Relaxed surfaces of Ga2OF4 (P-1)

Miller indices refer to the conventional cell with roughly a = 6.6 Å, b = 4.7 Å, c = 5.3 Å, alpha = 90.0°, beta = 102.7°, gamma = 69.3°. A slab's termination, or an adsorbate's site, needn't be the most stable one. Unless it was free, the lattice is the bulk crystal's, which may come from another functional.

A (011) slab (24 F, 12 Ga and 6 O atoms), relaxed in r2SCAN:
42
Lattice="6.5428 0 0 2.6226 6.4013 0 0 0 25.0884" pbc="T T F"
F 4.2 5.773 6.659
F 6.084 3.872 7.842
F 3.558 3.531 8.116
Ga 4.692 5.144 8.208
F 1.528 1.995 8.458
Ga 3.391 1.819 8.792
O 6.024 6.346 8.792
O 5.276 1.554 8.959
F 3.15 5.876 9.203
Ga 6.582 2.814 9.335
Ga 7.832 6.138 9.351
F 7.769 4.305 9.709
F 5.214 4.079 10.237
F 3.095 2.177 10.607
F 7.049 1.999 10.985
F 5.019 0.069 11.296
F 5.131 6.304 11.823
F 3.128 4.627 11.912
Ga 5.013 4.427 12.194
Ga 3.547 1.415 12.252
O 6.864 4.201 12.527
O 4.909 2.569 12.561
Ga 8.226 5.355 12.837
Ga 6.76 2.343 12.894
F 2.102 2.143 13.176
F 6.642 0.467 13.265
F 4.131 0.3 13.792
F 4.724 4.771 14.104
F 2.135 4.593 14.481
F 6.559 2.691 14.852
F 4.004 2.465 15.379
Ga 3.94 0.632 15.737
Ga 5.191 3.956 15.754
F 2.08 0.894 15.886
O 6.497 5.216 16.129
O 5.749 0.424 16.296
Ga 8.382 4.951 16.296
F 3.702 4.775 16.631
Ga 7.081 1.626 16.88
F 1.672 3.239 16.973
F 5.689 2.898 17.247
F 1.031 0.997 18.43

A (011) slab (24 F, 12 Ga and 6 O atoms), relaxed in r2SCAN with the first 14 atoms held:
42
Lattice="6.5428 0 0 2.6226 6.4013 0 0 0 24.2737" pbc="T T F"
F 7.085 1.971 10.55
F 5 0.064 10.905
F 5.103 6.277 11.417
F 3.102 4.614 11.579
Ga 3.583 1.38 11.777
Ga 4.984 4.433 11.861
O 4.925 2.569 12.133
O 6.848 4.201 12.141
Ga 6.789 2.337 12.413
Ga 8.19 5.39 12.496
F 2.128 2.156 12.694
F 6.67 0.494 12.857
F 4.15 0.304 13.368
F 4.688 4.799 13.723
F 8.487 5.547 6.706
F 6.032 3.795 7.436
F 3.59 3.54 7.735
F 1.606 1.935 7.928
O 6.009 6.302 8.146
Ga 4.757 4.971 8.246
Ga 7.942 5.967 8.326
Ga 3.471 1.751 8.361
O 5.327 1.462 8.479
Ga 6.689 2.672 8.855
F 3.305 5.88 8.922
F 7.74 4.268 9.197
F 5.2 4.039 9.836
F 3.097 2.146 10.124
F 2.133 4.624 14.149
F 6.573 2.731 14.438
F 4.033 2.502 15.077
F 1.925 0.89 15.352
Ga 5.084 4.098 15.418
O 6.446 5.308 15.794
Ga 3.831 0.804 15.948
Ga 8.302 5.019 15.913
Ga 7.016 1.799 16.027
O 5.764 0.468 16.128
F 3.624 4.835 16.346
F 1.641 3.23 16.538
F 5.741 2.975 16.838
F 3.285 1.223 17.567

A (010) slab (24 F, 12 Ga and 6 O atoms), relaxed in r2SCAN:
42
Lattice="5.3025 0 0 -1.2982 6.4127 0 0 0 27.3324" pbc="T T F"
F 3.832 2.553 6.052
Ga 4.012 2.982 7.7
F -0.949 6.212 7.67
F 0.393 3.57 8.106
O 2.947 4.088 8.622
F 3.963 1.444 8.738
Ga 3.073 5.97 8.84
F 1.494 1.878 9.73
Ga 1.443 3.804 9.713
O 1.463 5.716 9.773
F -1.127 5.978 10.511
F -0.169 3.603 10.733
Ga 1.922 0.486 10.893
F 2.537 3.728 11.324
F 3.492 1.264 11.544
Ga 4.098 4.476 12.039
F 0.873 1.376 12.22
F 0.538 5.421 12.43
O 3.235 5.677 13.107
Ga 4.542 1.162 13.158
F 4.461 3.073 13.239
F 1.779 3.527 14.094
O 3.005 0.923 14.226
Ga 1.698 5.438 14.174
F 0.4 1.178 14.902
F 0.065 5.223 15.112
Ga 2.143 2.123 15.293
F 2.748 5.335 15.789
F 3.703 2.871 16.008
Ga -0.984 6.114 16.439
F 1.106 2.997 16.6
F 2.065 0.622 16.821
O 4.778 0.884 17.559
Ga -0.505 2.796 17.619
F -0.557 4.721 17.602
Ga 3.167 0.63 18.493
F 2.278 5.156 18.594
O 3.293 2.511 18.71
F 0.544 3.03 19.226
Ga 2.228 3.617 19.632
F 1.887 0.387 19.662
F 2.408 4.046 21.281
